Relaxed structures from a DFT study of interstitial H at the coincidence interface of RuAl(110) with Si-terminated 3C-SiC(111)

They can include metastable forms and reference structures, such as a clean host or a free molecule. Learned potentials proposed many of the starting structures, and made any amorphous part.

A periodic cell (Al78C80HRu78Si80), relaxed in r2SCAN with the first 66 atoms held:
317
Lattice="-8.9482 8.4365 0 -5.9655 -12.6547 0 -0.5415 -0.1772 22.9711" pbc="T T T"
Si -8.289 -10.577 20.204
Si -5.266 -9.76 20.234
Si -10.53 -8.459 20.198
Si -4.512 -6.818 20.2
Si -12.781 -6.377 20.186
Si -9.772 -5.571 20.23
Si -6.78 -4.674 20.187
Si -14.988 -4.277 20.176
Si -3.815 -3.89 20.176
Si -11.979 -3.455 20.225
Si -9.026 -2.583 20.207
Si -6.049 -1.75 20.206
Si -3.044 -0.958 20.249
Si -11.249 -0.465 20.199
Si -8.294 0.38 20.213
Si -5.274 1.254 20.211
Si -10.504 2.497 20.154
Si -7.533 3.328 20.23
Si -9.776 5.386 20.202
Si -7.515 -7.658 20.253
C -7.003 -9.369 20.807
C -9.242 -7.257 20.842
C -3.278 -5.556 20.793
C -11.516 -5.171 20.834
C -8.513 -4.281 20.769
C -5.529 -3.414 20.829
C -2.553 -2.675 20.818
C -10.742 -2.168 20.755
C -12.961 -0.067 20.777
C -10.011 0.809 20.804
C -7.011 1.589 20.839
C -9.258 3.713 20.79
C -6.299 4.602 20.774
C -8.579 6.693 20.828
C -6.235 -6.356 20.936
C -13.73 -3.068 20.883
C -7.768 -1.312 20.882
C -4.812 -0.457 20.858
C -1.851 0.372 20.894
C -4.04 2.533 20.858
Ru -6.372 -0.106 22.499
Ru -6.388 -4.475 22.636
Ru -15.377 -4.432 22.608
Ru -3.488 -0.151 22.619
Ru -9.481 -8.559 22.699
Ru -6.478 -8.618 22.744
Ru -3.326 -4.41 22.695
Ru -9.369 -4.341 22.678
Ru -9.439 -0.077 22.74
Al -11.008 1.851 22.734
Al -10.937 -6.439 22.801
Ru -12.351 -4.352 22.76
Al -4.968 -2.362 22.795
Al -2.024 -2.256 22.817
Al -10.909 -2.214 22.808
Al -7.884 -2.237 22.832
Al -7.847 1.945 22.787
Ru -6.439 4.141 22.818
Al -7.944 6.161 22.79
Al -7.885 -10.7 22.891
Al -7.975 -6.51 22.857
Al -4.991 -6.472 22.894
Al -13.923 -2.303 22.874
Ru -12.575 -0.149 22.872
Al -4.851 2.02 22.853
Ru -9.382 3.953 22.886
Al -7.363 -4.181 1.829
Al -4.382 -4.2 1.835
Ru -5.875 -2.081 1.834
Al -4.414 0.023 1.849
Ru -8.893 2.185 1.822
Ru -8.879 6.324 1.834
Ru -5.899 -10.543 1.909
Al -10.315 -8.408 1.904
Al -7.409 -8.406 1.862
Ru -11.853 -6.3 1.895
Ru -8.892 -6.267 1.888
Ru -5.911 -6.299 1.93
Al -13.353 -4.2 1.898
Al -10.395 -4.167 1.908
Ru -11.866 -2.056 1.886
Ru -8.862 -2.082 1.857
Ru -2.927 -2.06 1.862
Al -10.323 0.024 1.904
Al -7.368 0.032 1.857
Al -1.39 0.004 1.886
Ru -11.859 2.109 1.902
Ru -5.872 2.131 1.855
Ru -2.89 2.1 1.905
Al -4.47 -8.416 1.983
Al -10.446 4.258 1.953
Al -7.344 4.251 1.988
Al -7.363 -10.535 4.034
Ru -8.853 -8.417 3.986
Ru -5.911 -8.417 4.018
Al -10.361 -6.299 4.006
Al -7.386 -6.294 4.011
Al -4.393 -6.305 4.034
Ru -14.832 -4.206 3.992
Ru -11.864 -4.192 3.993
Ru -8.861 -4.18 3.965
Ru -5.876 -4.183 3.958
Ru -2.931 -4.19 4.004
Al -13.343 -2.078 4.026
Al -10.364 -2.071 3.986
Al -7.37 -2.072 3.98
Al -4.387 -2.074 3.997
Al -1.413 -2.088 3.998
Ru -11.846 0.039 4.012
Ru -8.862 0.045 3.975
Ru -5.885 0.028 3.957
Ru -2.896 0.018 3.984
Al -10.355 2.143 4.013
Al -7.395 2.143 3.985
Al -4.392 2.129 4.009
Ru -8.887 4.244 4.002
Ru -5.867 4.239 3.996
Al -7.39 6.343 3.992
Al -10.351 -4.186 6.049
Al -7.371 -4.181 6.048
Ru -5.866 -10.519 6.148
Al -10.35 -8.415 6.076
Al -7.363 -8.42 6.105
Al -4.388 -8.398 6.105
Ru -11.865 -6.294 6.1
Ru -8.852 -6.296 6.099
Ru -5.885 -6.299 6.139
Al -13.348 -4.183 6.098
Al -4.389 -4.191 6.109
Ru -11.835 -2.064 6.13
Ru -8.879 -2.068 6.088
Ru -5.87 -2.087 6.094
Ru -2.885 -2.088 6.142
Al -10.354 0.047 6.098
Al -7.372 0.033 6.075
Al -4.386 0.019 6.065
Al -1.395 0.017 6.107
Ru -5.897 2.134 6.096
Ru -2.89 2.111 6.116
Ru -8.873 2.155 6.147
Al -7.379 4.243 6.071
Al -10.365 4.251 6.116
Ru -8.862 6.345 6.138
Ru -11.841 2.158 6.151
Ru -8.87 -4.19 8.13
Al -7.389 -2.074 8.123
Al -4.415 2.129 8.146
Al -7.35 -10.54 8.214
Ru -8.85 -8.426 8.16
Ru -5.861 -8.372 8.235
Al -10.334 -6.311 8.153
Ru -14.817 -4.225 8.233
Ru -11.812 -4.192 8.163
Ru -5.914 -4.227 8.186
Al -13.274 -2.066 8.238
Al -4.373 -2.121 8.232
Al -10.359 -2.038 8.239
Ru -5.842 0.008 8.156
Ru -2.903 -0.026 8.227
Ru -11.847 0.103 8.239
Ru -8.858 0.063 8.197
Ru -8.842 4.27 8.235
Ru -5.901 4.267 8.162
Al -7.394 -6.316 8.264
Al -4.398 -6.28 8.287
Ru -2.882 -4.181 8.273
Al -1.391 -2.097 8.309
Al -7.345 2.141 8.251
Al -10.338 2.164 8.323
Al -7.366 6.376 8.285
Al -10.359 -8.436 10.117
Al -7.393 -8.448 10.169
Al -7.49 -4.193 10.172
Al -4.502 -4.19 10.152
Al -13.209 -4.132 10.179
Al -10.285 -4.073 10.191
Al -1.44 -0.025 10.205
Al -10.372 0.086 10.235
Al -7.263 0.069 10.188
Al -10.235 4.221 10.227
Al -7.329 4.27 10.21
Ru -5.804 -10.517 10.326
Al -4.388 -8.405 10.279
Ru -5.963 -2.091 10.25
Ru -8.8 -2.038 10.303
Al -4.412 -0.08 10.275
Ru -2.894 2.106 10.331
Ru -11.777 -6.309 10.359
Ru -9.02 -6.293 10.366
Ru -11.798 -2.046 10.449
Ru -5.731 2.116 10.355
Ru -8.76 2.09 10.538
Ru -11.952 2.237 10.646
Ru -6.055 -6.271 10.805
Ru -8.794 6.547 10.803
Ru -2.883 -2.3 10.858
H -7.34 -10.873 11.081
Si -10.411 2.401 12.534
Si -5.387 -9.774 12.579
Si -7.617 -7.582 12.642
Si -4.522 -6.83 12.608
Si -12.75 -6.393 12.559
Si -9.765 -5.521 12.572
Si -15.019 -4.216 12.645
Si -3.866 -3.787 12.649
Si -12.014 -3.301 12.613
Si -9.059 -2.545 12.625
Si -6.086 -1.66 12.573
Si -11.335 -0.59 12.633
Si -5.388 1.323 12.634
Si -7.634 3.239 12.618
Si -8.401 -10.525 12.681
Si -10.609 -8.507 12.674
Si -6.802 -4.635 12.674
Si -3.142 -0.78 12.7
Si -8.353 0.477 12.656
Si -9.825 5.426 12.672
C -3.294 -5.513 13.136
C -6.305 -6.359 13.199
C -11.527 -5.067 13.192
C -2.603 -2.523 13.216
C -8.541 6.708 13.187
C -7.104 -9.284 13.279
C -9.342 -7.221 13.287
C -8.54 -4.248 13.281
C -5.57 -3.375 13.286
C -13.771 -2.994 13.304
C -7.809 -1.255 13.266
C -4.86 -0.391 13.292
C -13.062 -0.081 13.271
C -1.846 0.426 13.286
C -10.097 0.736 13.308
C -9.336 3.754 13.304
C -6.377 4.57 13.264
C -10.748 -2.177 13.404
C -7.087 1.644 13.397
C -4.124 2.511 13.39
Si -3.31 -5.543 15.105
Si -11.531 -5.096 15.121
Si -8.551 6.699 15.142
Si -7.076 -9.299 15.169
Si -9.308 -7.215 15.18
Si -6.3 -6.373 15.151
Si -8.546 -4.251 15.166
Si -5.572 -3.396 15.165
Si -13.774 -2.99 15.175
Si -2.609 -2.551 15.162
Si -10.774 -2.16 15.229
Si -7.809 -1.282 15.165
Si -4.841 -0.422 15.178
Si -13.037 -0.062 15.158
Si -1.842 0.405 15.18
Si -10.058 0.772 15.178
Si -7.071 1.652 15.228
Si -4.091 2.506 15.238
Si -9.316 3.749 15.172
Si -6.337 4.588 15.159
C -5.048 -5.11 15.734
C -6.561 -10.996 15.796
C -8.793 -8.89 15.835
C -5.812 -8.057 15.791
C -11.049 -6.789 15.771
C -8.035 -5.955 15.774
C -13.276 -4.697 15.762
C -10.279 -3.864 15.817
C -7.296 -2.987 15.791
C -4.325 -2.13 15.783
C -12.524 -1.741 15.812
C -1.341 -1.31 15.762
C -9.529 -0.894 15.83
C -6.559 -0.039 15.835
C -3.57 0.803 15.828
C -11.793 1.215 15.768
C -8.82 2.059 15.806
C -5.826 2.92 15.838
C -11.056 4.182 15.752
C -8.067 5.014 15.781
Si -6.552 -10.999 17.685
Si -8.784 -8.887 17.715
Si -5.798 -8.066 17.696
Si -11.037 -6.794 17.673
Si -8.031 -5.96 17.685
Si -5.049 -5.118 17.651
Si -13.265 -4.692 17.666
Si -10.276 -3.857 17.703
Si -7.293 -2.993 17.68
Si -4.317 -2.151 17.684
Si -12.511 -1.739 17.695
Si -1.336 -1.322 17.681
Si -9.527 -0.888 17.696
Si -6.551 -0.036 17.711
Si -3.566 0.802 17.71
Si -11.776 1.209 17.665
Si -8.794 2.055 17.686
Si -5.809 2.923 17.705
Si -11.041 4.169 17.66
Si -8.053 5.004 17.681
C -8.282 -10.594 18.325
C -5.291 -9.768 18.321
C -10.522 -8.472 18.305
C -7.516 -7.633 18.341
C -4.555 -6.798 18.3
C -12.781 -6.38 18.292
C -9.773 -5.553 18.319
C -6.776 -4.697 18.286
C -15.01 -4.266 18.29
C -3.821 -3.848 18.276
C -12.021 -3.444 18.312
C -9.013 -2.584 18.314
C -6.043 -1.733 18.321
C -3.069 -0.9 18.337
C -11.26 -0.472 18.291
C -8.283 0.369 18.324
C -5.292 1.23 18.329
C -10.532 2.474 18.272
C -7.543 3.309 18.318
C -9.786 5.422 18.29

A periodic cell (Al78C80HRu78Si80), relaxed in r2SCAN with the first 66 atoms held:
317
Lattice="-8.9482 8.4365 0 -5.9655 -12.6547 0 -0.5415 -0.1772 22.9711" pbc="T T T"
Si -8.289 -10.577 20.204
Si -5.266 -9.76 20.234
Si -10.53 -8.459 20.198
Si -4.512 -6.818 20.2
Si -12.781 -6.377 20.186
Si -9.772 -5.571 20.23
Si -6.78 -4.674 20.187
Si -14.988 -4.277 20.176
Si -3.815 -3.89 20.176
Si -11.979 -3.455 20.225
Si -9.026 -2.583 20.207
Si -6.049 -1.75 20.206
Si -3.044 -0.958 20.249
Si -11.249 -0.465 20.199
Si -8.294 0.38 20.213
Si -5.274 1.254 20.211
Si -10.504 2.497 20.154
Si -7.533 3.328 20.23
Si -9.776 5.386 20.202
Si -7.515 -7.658 20.253
C -7.003 -9.369 20.807
C -9.242 -7.257 20.842
C -3.278 -5.556 20.793
C -11.516 -5.171 20.834
C -8.513 -4.281 20.769
C -5.529 -3.414 20.829
C -2.553 -2.675 20.818
C -10.742 -2.168 20.755
C -12.961 -0.067 20.777
C -10.011 0.809 20.804
C -7.011 1.589 20.839
C -9.258 3.713 20.79
C -6.299 4.602 20.774
C -8.579 6.693 20.828
C -6.235 -6.356 20.936
C -13.73 -3.068 20.883
C -7.768 -1.312 20.882
C -4.812 -0.457 20.858
C -1.851 0.372 20.894
C -4.04 2.533 20.858
Ru -6.372 -0.106 22.499
Ru -6.388 -4.475 22.636
Ru -15.377 -4.432 22.608
Ru -3.488 -0.151 22.619
Ru -9.481 -8.559 22.699
Ru -6.478 -8.618 22.744
Ru -3.326 -4.41 22.695
Ru -9.369 -4.341 22.678
Ru -9.439 -0.077 22.74
Al -11.008 1.851 22.734
Al -10.937 -6.439 22.801
Ru -12.351 -4.352 22.76
Al -4.968 -2.362 22.795
Al -2.024 -2.256 22.817
Al -10.909 -2.214 22.808
Al -7.884 -2.237 22.832
Al -7.847 1.945 22.787
Ru -6.439 4.141 22.818
Al -7.944 6.161 22.79
Al -7.885 -10.7 22.891
Al -7.975 -6.51 22.857
Al -4.991 -6.472 22.894
Al -13.923 -2.303 22.874
Ru -12.575 -0.149 22.872
Al -4.851 2.02 22.853
Ru -9.382 3.953 22.886
Al -7.372 -4.178 1.829
Al -4.392 -4.199 1.836
Ru -5.882 -2.08 1.835
Al -4.425 0.025 1.849
Ru -8.903 2.186 1.819
Ru -8.888 6.328 1.833
Ru -5.907 -10.539 1.909
Al -10.323 -8.404 1.903
Al -7.417 -8.403 1.862
Ru -11.862 -6.296 1.896
Ru -8.9 -6.264 1.888
Ru -5.92 -6.296 1.93
Al -13.364 -4.196 1.897
Al -10.405 -4.163 1.908
Ru -11.875 -2.052 1.888
Ru -8.871 -2.079 1.857
Ru -2.938 -2.057 1.861
Al -10.333 0.026 1.905
Al -7.376 0.034 1.858
Al -1.401 0.007 1.886
Ru -11.868 2.11 1.904
Ru -5.881 2.134 1.853
Ru -2.897 2.104 1.904
Al -4.48 -8.413 1.984
Al -10.457 4.261 1.952
Al -7.354 4.255 1.986
Al -7.377 -10.529 4.031
Ru -8.869 -8.411 3.986
Ru -5.93 -8.41 4.021
Al -10.377 -6.291 4.005
Al -7.405 -6.286 4.012
Al -4.413 -6.299 4.035
Ru -14.853 -4.199 3.992
Ru -11.886 -4.184 3.993
Ru -8.881 -4.172 3.965
Ru -5.894 -4.176 3.959
Ru -2.951 -4.186 4.003
Al -13.367 -2.072 4.032
Al -10.385 -2.065 3.99
Al -7.388 -2.066 3.981
Al -4.402 -2.07 4.003
Al -1.439 -2.082 3.99
Ru -11.868 0.043 4.016
Ru -8.881 0.048 3.974
Ru -5.901 0.032 3.959
Ru -2.918 0.025 3.985
Al -10.374 2.147 4.013
Al -7.417 2.147 3.974
Al -4.412 2.136 4
Ru -5.886 4.246 3.992
Ru -8.909 4.25 3.996
Al -7.412 6.35 3.992
Al -10.38 -4.176 6.049
Al -10.377 -8.403 6.069
Al -7.391 -8.407 6.111
Al -4.425 -8.391 6.117
Ru -11.891 -6.284 6.09
Ru -8.878 -6.287 6.101
Ru -5.911 -6.29 6.141
Al -13.386 -4.176 6.097
Al -7.399 -4.172 6.05
Al -4.414 -4.182 6.111
Ru -11.874 -2.05 6.137
Ru -8.907 -2.058 6.085
Ru -5.897 -2.08 6.097
Al -7.398 0.038 6.074
Al -4.408 0.025 6.069
Al -1.435 0.032 6.107
Al -10.382 0.054 6.1
Ru -5.93 2.141 6.078
Ru -2.916 2.126 6.104
Ru -8.897 2.16 6.142
Al -10.394 4.251 6.113
Al -7.414 4.258 6.058
Ru -8.914 6.357 6.127
Ru -5.902 -10.51 6.163
Ru -2.906 -2.08 6.153
Ru -11.871 2.162 6.152
Al -10.374 -6.281 8.148
Ru -8.906 -4.172 8.13
Al -7.42 -2.065 8.126
Al -4.447 2.141 8.103
Ru -5.943 4.275 8.139
Al -7.421 -10.52 8.239
Ru -8.897 -8.405 8.164
Ru -14.88 -4.196 8.23
Ru -11.864 -4.16 8.153
Ru -5.944 -4.22 8.188
Al -4.402 -2.115 8.236
Al -10.396 -2.024 8.235
Ru -5.876 0.017 8.155
Ru -2.942 -0.008 8.243
Ru -11.886 0.11 8.243
Ru -8.888 0.071 8.196
Al -7.37 2.145 8.244
Ru -8.876 4.27 8.225
Al -7.443 6.394 8.215
Ru -5.912 -8.362 8.255
Al -7.426 -6.304 8.261
Al -4.432 -6.276 8.296
Ru -2.914 -4.178 8.272
Al -1.428 -2.079 8.342
Al -13.339 -2.039 8.276
Al -10.368 2.168 8.317
Al -10.432 -8.393 10.091
Al -7.467 -8.472 10.191
Al -7.52 -4.175 10.181
Al -4.529 -4.188 10.159
Al -13.302 -4.059 10.17
Al -10.331 -4.068 10.188
Al -10.403 0.098 10.233
Al -7.292 0.064 10.187
Al -10.259 4.227 10.222
Al -7.358 4.268 10.197
Al -4.431 -8.414 10.28
Ru -11.938 -6.23 10.269
Ru -5.993 -2.098 10.254
Ru -8.844 -2.029 10.294
Al -4.448 -0.124 10.28
Al -1.493 0.06 10.261
Ru -5.712 2.113 10.345
Ru -5.907 -10.509 10.364
Ru -9.035 -6.255 10.369
Ru -3.021 2.122 10.351
Ru -11.817 -2.033 10.455
Ru -8.775 2.094 10.532
Ru -11.969 2.241 10.651
Ru -8.837 6.532 10.744
Ru -6.084 -6.278 10.807
Ru -2.907 -2.291 10.845
H -10.556 -6.826 11.097
Si -12.695 -6.399 12.542
Si -10.396 2.402 12.531
Si -8.286 -10.556 12.607
Si -5.354 -9.78 12.586
Si -4.509 -6.834 12.607
Si -9.712 -5.512 12.611
Si -14.995 -4.21 12.62
Si -3.843 -3.787 12.648
Si -11.985 -3.308 12.617
Si -9.031 -2.542 12.626
Si -6.065 -1.667 12.579
Si -11.314 -0.592 12.636
Si -5.348 1.308 12.636
Si -7.605 3.236 12.607
Si -10.554 -8.577 12.702
Si -7.591 -7.594 12.652
Si -6.772 -4.634 12.678
Si -3.114 -0.786 12.706
Si -8.33 0.467 12.658
Si -9.793 5.432 12.661
C -3.276 -5.516 13.129
C -6.284 -6.363 13.202
C -11.485 -5.07 13.203
C -2.573 -2.529 13.21
C -6.33 4.555 13.247
C -8.497 6.706 13.166
C -7.064 -9.289 13.288
C -9.319 -7.237 13.293
C -8.502 -4.24 13.297
C -5.543 -3.378 13.293
C -13.741 -3.001 13.305
C -7.786 -1.258 13.277
C -4.836 -0.404 13.295
C -13.037 -0.082 13.273
C -1.809 0.406 13.29
C -10.074 0.736 13.306
C -9.31 3.754 13.294
C -10.723 -2.178 13.405
C -7.057 1.639 13.385
C -4.045 2.461 13.381
Si -3.295 -5.547 15.103
Si -11.509 -5.096 15.124
Si -6.309 4.582 15.148
Si -8.527 6.698 15.128
Si -7.055 -9.308 15.174
Si -9.293 -7.224 15.185
Si -6.286 -6.378 15.155
Si -8.525 -4.25 15.178
Si -5.553 -3.4 15.17
Si -13.753 -2.996 15.175
Si -2.589 -2.556 15.16
Si -10.755 -2.162 15.231
Si -7.79 -1.284 15.171
Si -4.822 -0.429 15.181
Si -13.02 -0.064 15.16
Si -1.82 0.396 15.18
Si -10.04 0.771 15.176
Si -7.048 1.649 15.221
Si -4.052 2.485 15.231
Si -9.296 3.747 15.164
C -5.033 -5.115 15.735
C -11.038 4.177 15.747
C -6.541 -11.004 15.798
C -8.772 -8.898 15.838
C -5.795 -8.061 15.794
C -11.031 -6.793 15.773
C -8.02 -5.959 15.778
C -13.256 -4.701 15.763
C -10.26 -3.864 15.823
C -7.277 -2.987 15.799
C -4.305 -2.136 15.786
C -12.507 -1.744 15.813
C -1.318 -1.318 15.759
C -9.512 -0.894 15.832
C -6.54 -0.041 15.836
C -3.547 0.789 15.835
C -11.776 1.213 15.767
C -8.799 2.057 15.8
C -5.795 2.912 15.825
C -8.043 5.009 15.769
Si -6.541 -11.003 17.686
Si -8.773 -8.891 17.716
Si -5.788 -8.069 17.698
Si -11.027 -6.797 17.673
Si -8.022 -5.962 17.688
Si -5.039 -5.121 17.652
Si -13.255 -4.695 17.665
Si -10.265 -3.858 17.707
Si -7.281 -2.994 17.685
Si -4.306 -2.153 17.686
Si -12.501 -1.741 17.695
Si -1.323 -1.326 17.679
Si -9.517 -0.889 17.697
Si -6.54 -0.037 17.711
Si -3.553 0.796 17.713
Si -11.766 1.207 17.664
Si -8.781 2.054 17.683
Si -5.793 2.919 17.697
Si -11.03 4.166 17.657
Si -8.039 5.001 17.674
C -8.272 -10.598 18.326
C -5.282 -9.771 18.322
C -10.512 -8.475 18.304
C -7.506 -7.635 18.342
C -4.546 -6.8 18.301
C -12.772 -6.382 18.293
C -9.765 -5.554 18.32
C -6.767 -4.699 18.287
C -15.001 -4.269 18.29
C -3.811 -3.852 18.276
C -12.012 -3.445 18.313
C -9.004 -2.584 18.316
C -6.032 -1.734 18.322
C -3.057 -0.905 18.339
C -11.251 -0.474 18.292
C -8.273 0.368 18.324
C -5.281 1.228 18.329
C -10.521 2.472 18.271
C -7.53 3.307 18.312
C -9.775 5.418 18.287
